Relaxed surfaces of AuGaTe2 (I-42d)

Miller indices refer to the conventional cell with roughly a = 6.2 Å, c = 12.2 Å. A slab's termination, or an adsorbate's site, needn't be the most stable one. Unless it was free, the lattice is the bulk crystal's, which may come from another functional.

A (101) slab (6 Au, 6 Ga and 12 Te atoms), relaxed in r2SCAN with the first 10 atoms held:
24
Lattice="6.2639 0 0 -3.1319 6.888 0 0 0 30.2436" pbc="T T F"
Au 3.132 2.732 11.956
Te 1.566 0.625 12.709
Ga 0 5.464 13.351
Te -1.503 3.386 14.048
Ga 0 1.308 14.745
Te 1.566 6.146 15.387
Au 3.132 4.04 16.14
Te 1.503 1.962 16.837
Au 0 6.772 17.535
Te -1.566 4.665 18.288
Te 1.612 3.472 7.259
Te -1.533 6.159 8.242
Ga 2.722 1.584 8.545
Ga 0.01 4.222 9.162
Te 4.835 2.07 9.932
Au -2.932 6.76 10.459
Te 1.509 4.834 11.268
Ga 0.035 2.665 18.947
Te 4.842 0.503 19.574
Ga 3.223 5.335 20.408
Te 1.745 3.157 20.926
Au 2.892 0.485 21.338
Au -0.125 4.496 22.08
Te -2.067 6.065 22.737

A (110) slab (6 Au, 6 Ga and 12 Te atoms), relaxed in r2SCAN with the first 8 atoms held:
24
Lattice="7.5667 0 0 -2.3812 7.1822 0 0 0 25.4217" pbc="T T F"
Ga 3.783 0 11.604
Te 3.81 2.657 11.559
Au -1.191 3.591 11.604
Te -1.112 6.32 11.648
Ga 0 0 13.818
Au 2.593 3.591 13.818
Te 2.672 6.32 13.774
Te 0.027 2.657 13.862
Te -1.063 6.305 6.679
Te 3.84 2.946 7.243
Au 3.433 0.33 7.725
Ga 6.064 4.158 8.024
Au -2.158 6.594 9.104
Te 0.057 2.55 9.355
Ga 2.493 3.56 9.417
Te 2.655 6.22 9.488
Te -1.128 6.22 15.934
Ga 6.276 3.56 16.005
Te 3.84 2.55 16.067
Au 1.625 6.594 16.318
Ga 2.28 4.158 17.398
Au 7.216 0.33 17.696
Te 0.057 2.946 18.178
Te 2.72 6.305 18.743

A (101) slab (12 Au, 12 Ga and 24 Te atoms), relaxed in r2SCAN with the first 22 atoms held:
48
Lattice="7.5667 0 0 -2.3812 11.4042 0 0 0 30.9968" pbc="T T F"
Te -0.027 1.733 11.956
Te 2.566 7.435 11.956
Au 4.974 1.179 12.709
Au 0 6.881 12.709
Te 3.756 3.522 13.406
Te -1.218 9.224 13.406
Au 1.191 2.899 14.104
Au 3.783 8.601 14.104
Te -0.079 5.197 14.857
Te 2.514 10.899 14.857
Ga 4.974 4.619 15.498
Ga 0 10.322 15.498
Te 1.112 1.146 16.196
Te 3.705 6.848 16.196
Ga 6.165 0.638 16.893
Ga 1.191 6.34 16.893
Te 4.947 2.911 17.535
Te -0.027 8.614 17.535
Au 2.381 2.358 18.288
Au 4.974 8.06 18.288
Te 1.164 4.7 18.985
Te 3.756 10.403 18.985
Te 6.356 2.767 7.618
Te 1.664 7.87 7.706
Au 7.051 0.377 8.2
Au 4.199 2.049 9.044
Au -0.564 7.529 8.954
Te 2.472 4.134 9.179
Te 5.144 9.539 9.362
Ga 0.007 3.41 9.846
Ga 2.535 9.01 9.809
Te 1.341 11.33 10.589
Te 6.26 5.62 10.68
Ga 3.701 5.138 11.262
Ga -1.179 10.873 11.305
Au 1.278 9.602 19.746
Au 6.095 4.115 19.767
Te 2.327 0.55 20.322
Te 4.869 6.436 20.436
Ga 7.33 0.181 21.07
Ga 2.398 5.769 21.069
Ga 3.638 2.302 21.69
Te 0.877 7.819 21.748
Te 6.2 2.424 21.904
Au 2.874 9.074 22.759
Ga 5.839 7.396 22.88
Te 2.348 4.044 23.003
Te 5.17 10.103 23.243

A (101) slab (12 Au, 12 Ga and 24 Te atoms), relaxed in r2SCAN with the first 22 atoms held:
48
Lattice="7.5667 0 0 -2.3812 11.4042 0 0 0 30.9968" pbc="T T F"
Te -0.027 1.733 11.956
Te 2.566 7.435 11.956
Au 4.974 1.179 12.709
Au 0 6.881 12.709
Te 3.756 3.522 13.406
Te -1.218 9.224 13.406
Au 1.191 2.899 14.104
Au 3.783 8.601 14.104
Te -0.079 5.197 14.857
Te 2.514 10.899 14.857
Ga 4.974 4.619 15.498
Ga 0 10.322 15.498
Te 1.112 1.146 16.196
Te 3.705 6.848 16.196
Ga 6.165 0.638 16.893
Ga 1.191 6.34 16.893
Te 4.947 2.911 17.535
Te -0.027 8.614 17.535
Au 2.381 2.358 18.288
Au 4.974 8.06 18.288
Te 1.164 4.7 18.985
Te 3.756 10.403 18.985
Te 6.359 2.747 7.626
Te 1.646 7.972 7.679
Au 7.074 0.36 8.204
Au 4.187 2.059 9.044
Au -0.522 7.471 8.971
Te 2.467 4.145 9.176
Te 5.164 9.519 9.364
Ga 0.012 3.403 9.845
Ga 2.55 9.031 9.815
Te 1.345 11.336 10.596
Te 6.259 5.603 10.693
Ga 3.693 5.14 11.261
Ga -1.175 10.873 11.302
Au 1.277 9.616 19.737
Au 6.099 4.115 19.758
Te 2.318 0.553 20.327
Te 4.848 6.426 20.429
Ga 7.32 0.191 21.067
Ga 2.378 5.763 21.078
Ga 3.627 2.301 21.7
Te 0.849 7.819 21.733
Te 6.19 2.429 21.908
Au 2.838 9.088 22.742
Ga 5.821 7.422 22.84
Te 2.337 4.043 23.016
Te 5.137 10.104 23.244

A (102) slab (10 Au, 10 Ga and 20 Te atoms), relaxed in r2SCAN with the first 8 atoms held:
40
Lattice="6.2639 0 0 0 17.5354 0 0 0 23.1134" pbc="T T F"
Te 4.698 15.297 11.513
Te 4.761 2.101 11.557
Ga 0 4.293 11.557
Te 4.698 6.44 11.601
Au 0 8.676 11.557
Te 4.635 10.868 11.557
Au 0 13.06 11.557
Ga 0 17.444 11.557
Te 4.449 2.436 6.742
Te 4.748 6.749 6.918
Te 4.371 15.427 7.042
Te 4.599 10.833 7.266
Au 5.563 0.196 7.718
Au 5.65 13.25 7.748
Ga 5.45 4.436 7.951
Ga 5.89 8.759 8.098
Au 3.502 1.887 9.2
Au 3.435 6.03 9.202
Te 1.393 4.173 9.334
Te 1.579 13.15 9.331
Ga 3.114 15.364 9.292
Ga 3.06 10.982 9.417
Te 1.497 17.486 9.36
Te 1.774 8.613 9.451
Ga 3.06 10.755 13.696
Te 1.774 13.124 13.662
Te 1.393 0.029 13.779
Te 1.497 4.25 13.753
Ga 3.114 6.373 13.821
Te 1.579 8.587 13.782
Au 3.502 2.314 13.914
Au 3.435 15.706 13.911
Ga 5.89 12.978 15.015
Ga 5.45 17.301 15.163
Au 5.563 4.005 15.396
Au 5.65 8.486 15.366
Te 4.599 10.903 15.847
Te 4.371 6.31 16.071
Te 4.748 14.988 16.196
Te 4.449 1.765 16.372
